Relaxed structures: Fdd2 Ag2O3(010) on P63mc ZnO(11-20)

3 cells of Ag2O3(010) on 2 of ZnO(11-20), with [103] along [1-101]; the film is strained by +3.1% and −0.7% in the plane and −1.3% along its normal. The learned potential PET-MAD placed the film on the substrate, for up to three pairs of terminations. DFT then relaxed up to 6 Å on each side of the interface, with the rest of the substrate held and the rest of the film rigid, and the same atoms of each slab alone.

The interface (42 Ag, 119 O and 56 Zn atoms), relaxed in r2SCAN+rVV10:
217
Lattice="5.2019 5.5981 0 -5.2019 5.5981 0 0 0 57.6" pbc="T T F"
O 0.642 4.628 7.005
O -1.96 6.578 7.003
O 3.242 6.578 7.003
O 0.642 10.227 7.005
Zn -0.137 0.711 7.248
Zn -0.137 6.309 7.248
Zn -2.737 4.895 7.25
Zn 2.465 4.895 7.25
O 0.631 1.843 8.624
Zn 0 3.692 8.572
O -1.97 3.761 8.623
O 3.232 3.761 8.623
O 0.631 7.442 8.624
Zn -2.601 7.509 8.573
Zn 2.601 7.509 8.573
Zn 0 9.29 8.572
O 0.618 4.651 10.221
O -1.984 6.548 10.221
O 3.218 6.548 10.221
O 0.618 10.249 10.221
Zn -0.009 0.916 10.254
Zn -2.609 4.683 10.256
Zn 2.592 4.683 10.256
Zn -0.009 6.514 10.254
O 0.627 1.866 11.843
O -1.973 3.732 11.843
Zn 0.002 3.732 11.843
O 3.228 3.732 11.843
Zn -2.599 7.464 11.843
O 0.627 7.464 11.843
Zn 2.603 7.464 11.843
Zn 0.002 9.33 11.843
Zn 0.002 0.933 13.459
Zn -2.599 4.665 13.459
O 0.627 4.665 13.459
Zn 2.603 4.665 13.459
O -1.974 6.531 13.459
Zn 0.002 6.531 13.459
O 3.228 6.531 13.459
O 0.627 10.263 13.459
O 0.627 1.866 15.075
O -1.973 3.732 15.075
Zn 0.002 3.732 15.075
O 3.228 3.732 15.075
Zn -2.599 7.464 15.075
O 0.627 7.464 15.075
Zn 2.603 7.464 15.075
Zn 0.002 9.33 15.075
Zn 0.002 0.933 16.691
Zn -2.599 4.665 16.691
O 0.627 4.665 16.691
Zn 2.603 4.665 16.691
O -1.974 6.531 16.691
Zn 0.002 6.531 16.691
O 3.228 6.531 16.691
O 0.627 10.263 16.691
O 0.627 1.866 18.307
O -1.973 3.732 18.307
Zn 0.002 3.732 18.307
O 3.228 3.732 18.307
Zn -2.599 7.464 18.307
O 0.627 7.464 18.307
Zn 2.603 7.464 18.307
Zn 0.002 9.33 18.307
Zn 0.002 0.933 19.923
Zn -2.599 4.665 19.923
O 0.627 4.665 19.923
Zn 2.603 4.665 19.923
O -1.974 6.531 19.923
Zn 0.002 6.531 19.923
O 3.228 6.531 19.923
O 0.627 10.263 19.923
O 0.627 1.866 21.539
O -1.973 3.732 21.539
Zn 0.002 3.732 21.539
O 3.228 3.732 21.539
Zn -2.599 7.464 21.539
O 0.627 7.464 21.539
Zn 2.603 7.464 21.539
Zn 0.002 9.33 21.539
Zn -2.647 4.705 23.075
O -1.933 6.52 23.103
O 3.229 6.494 23.107
Zn -0.01 0.95 23.169
O 0.624 4.621 23.219
Zn 2.597 4.635 23.163
Zn 0.044 6.502 23.185
O 0.589 10.266 23.175
O -2.015 3.737 24.593
O 3.268 3.624 24.718
Zn -2.584 7.382 24.712
Zn 2.633 7.476 24.704
O 0.649 1.867 24.804
O 0.652 7.402 24.848
Zn 0.041 9.274 24.798
Zn -0.072 3.733 24.893
O 3.265 6.308 26.138
Zn 2.555 4.54 26.271
Zn -2.584 4.576 26.34
O -1.862 6.416 26.291
Zn 0.004 0.844 26.355
O 0.658 10.191 26.435
O 0.64 4.627 26.566
Zn 0.097 6.523 26.551
O -1.55 3.171 27.084
Zn 2.66 7.307 27.698
Zn -2.484 7.565 27.676
O 0.834 1.46 28.036
O 3.115 3.787 27.965
O 0.756 7.78 28.043
Zn -0.002 3.362 28.072
Zn -0.159 9.582 28.143
O 3.091 6.106 29.209
O -1.932 6.98 29.439
O -2.35 3.789 29.455
Ag 1.759 4.704 29.695
Ag -3.591 6.024 29.739
O 0.338 3.328 29.975
Ag 1.583 7.972 30.042
O 0.097 10.367 29.988
O 0.485 6.434 30.622
Ag 4.096 6.138 30.899
Ag -1.159 4.234 30.958
Ag -1.089 7.679 31.07
O 2.751 3.551 31.443
O -2.64 5.498 31.494
O 2.815 7.546 31.63
O 0.083 0.81 32.522
O 0.102 4.561 32.544
O 0.116 8.322 32.574
Ag 1.504 3.135 32.987
Ag -3.754 5.004 33.039
Ag 1.515 6.903 33.069
O -2.365 3.763 33.645
O 2.859 5.605 33.633
O -2.333 7.47 33.614
Ag -0.96 1.272 34.204
Ag -0.961 5.003 34.205
Ag -0.971 8.747 34.213
O 0.413 2.7 34.673
O 0.413 6.432 34.673
O 0.414 10.165 34.673
O 3.016 3.633 35.754
O -2.186 5.499 35.754
O 3.016 7.365 35.754
Ag 1.629 2.19 36.208
Ag -3.573 4.056 36.208
Ag 1.629 5.922 36.208
O 0.239 0.927 36.809
O 0.239 4.66 36.809
O 0.239 8.392 36.809
Ag -1.13 2.206 37.407
Ag -1.13 5.938 37.407
Ag -1.13 9.67 37.407
O -2.494 3.656 37.861
O 2.708 5.522 37.861
O -2.494 7.388 37.861
O 0.108 2.725 38.935
O 0.108 6.457 38.935
O 0.108 10.189 38.935
Ag 1.47 5.006 39.391
Ag -3.732 6.872 39.391
Ag 1.47 8.738 39.391
O 2.836 3.727 39.989
O -2.366 5.593 39.989
O 2.836 7.459 39.989
Ag -0.974 3.125 40.586
Ag 4.228 4.991 40.586
Ag -0.974 6.857 40.586
O 0.413 0.835 41.041
O 0.413 4.566 41.041
O 0.413 8.299 41.041
O -2.186 3.633 42.122
O 3.016 5.5 42.122
O -2.186 7.365 42.122
Ag 1.629 4.056 42.577
Ag -3.573 5.922 42.577
Ag 1.629 7.788 42.577
O 0.239 2.793 43.178
O 0.239 6.526 43.178
O 0.239 10.258 43.178
Ag -1.13 4.072 43.776
Ag 4.072 5.938 43.776
Ag -1.13 7.804 43.776
O 2.708 3.656 44.229
O -2.494 5.522 44.229
O 2.708 7.388 44.229
O 0.108 0.859 45.304
O 0.108 4.591 45.304
O 0.108 8.323 45.304
Ag 1.473 3.139 45.765
Ag -3.729 5.005 45.765
Ag 1.473 6.872 45.765
O -2.338 3.751 46.348
O 2.863 5.617 46.348
O -2.338 7.483 46.348
Ag -0.961 1.287 46.962
Ag -0.961 5.019 46.962
Ag -0.961 8.752 46.962
O 0.414 2.72 47.436
O 0.414 6.452 47.436
O 0.414 10.184 47.436
O 3.008 3.726 48.447
O -2.194 5.592 48.447
O 3.008 7.458 48.447
Ag 1.675 2.299 49.016
Ag -3.527 4.165 49.016
Ag 1.675 6.031 49.016
O 0.268 1.085 49.78
O 0.268 4.817 49.78
O 0.268 8.549 49.78
Ag -1.066 2.504 50.082
Ag -1.066 6.236 50.082
Ag -1.066 9.968 50.082
O -2.362 3.885 50.572
O 2.84 5.751 50.572
O -2.362 7.617 50.572

The strained slab of Fdd2 Ag2O3(010) alone (42 Ag and 63 O atoms), relaxed in r2SCAN+rVV10:
105
Lattice="5.2019 5.5981 0 -5.2019 5.5981 0 0 0 34.56" pbc="T T F"
O -2.368 3.836 6.746
O 2.833 5.695 6.746
O -2.374 7.576 6.75
Ag 1.557 4.296 7.228
Ag -3.647 6.174 7.233
Ag 1.555 8.039 7.23
O 0.209 2.912 7.568
O 0.208 6.653 7.562
O 0.214 10.38 7.569
Ag -1.193 4.15 8.276
Ag 4.008 6.015 8.275
Ag -1.193 7.886 8.277
O 2.698 3.702 8.874
O -2.503 5.568 8.871
O 2.695 7.429 8.87
O 0.06 4.563 9.85
O 0.058 0.832 9.85
O 0.061 8.296 9.851
Ag 1.444 3.16 10.354
Ag -3.759 5.027 10.353
Ag 1.444 6.891 10.353
O -2.395 3.754 10.948
O 2.807 5.62 10.951
O -2.394 7.485 10.951
Ag -1.006 1.279 11.512
Ag -1.006 5.01 11.511
Ag -1.005 8.742 11.512
O 0.372 2.699 11.983
O 0.372 6.431 11.983
O 0.372 10.163 11.983
O 2.974 3.632 13.064
O -2.228 5.498 13.064
O 2.974 7.364 13.064
Ag 1.587 2.188 13.518
Ag -3.615 4.054 13.518
Ag 1.587 5.92 13.518
O 0.197 0.926 14.12
O 0.197 4.658 14.12
O 0.197 8.39 14.12
Ag -1.172 2.204 14.718
Ag -1.172 5.936 14.718
Ag -1.172 9.668 14.718
O -2.536 3.654 15.171
O 2.666 5.52 15.171
O -2.536 7.386 15.171
O 0.066 2.723 16.245
O 0.066 6.455 16.245
O 0.066 10.187 16.245
Ag 1.428 5.004 16.701
Ag -3.774 6.87 16.701
Ag 1.428 8.736 16.701
O 2.794 3.725 17.3
O -2.408 5.591 17.3
O 2.794 7.457 17.3
Ag -1.016 3.123 17.896
Ag 4.186 4.989 17.896
Ag -1.016 6.855 17.896
O 0.372 0.833 18.351
O 0.372 4.565 18.351
O 0.372 8.297 18.351
O -2.228 3.632 19.433
O 2.974 5.498 19.433
O -2.228 7.364 19.433
Ag 1.587 4.054 19.887
Ag -3.615 5.92 19.887
Ag 1.587 7.786 19.887
O 0.197 2.792 20.488
O 0.197 6.524 20.488
O 0.197 10.256 20.488
Ag -1.172 4.07 21.086
Ag 4.03 5.936 21.086
Ag -1.172 7.802 21.086
O 2.666 3.654 21.54
O -2.536 5.52 21.54
O 2.666 7.386 21.54
O 0.066 0.857 22.614
O 0.066 4.589 22.614
O 0.066 8.321 22.614
Ag 1.431 3.138 23.075
Ag -3.771 5.004 23.075
Ag 1.431 6.87 23.075
O -2.38 3.749 23.658
O 2.821 5.615 23.658
O -2.38 7.481 23.658
Ag -1.003 1.286 24.272
Ag -1.003 5.018 24.272
Ag -1.003 8.75 24.272
O 0.372 2.718 24.746
O 0.372 6.45 24.746
O 0.372 10.182 24.746
O 2.966 3.724 25.757
O -2.236 5.59 25.757
O 2.966 7.456 25.757
Ag 1.633 2.297 26.326
Ag -3.569 4.163 26.326
Ag 1.633 6.029 26.326
O 0.226 1.083 27.09
O 0.227 4.816 27.09
O 0.226 8.548 27.09
Ag -1.108 2.502 27.392
Ag -1.108 6.234 27.392
Ag -1.108 9.966 27.392
O -2.404 3.883 27.883
O 2.798 5.75 27.883
O -2.404 7.615 27.883
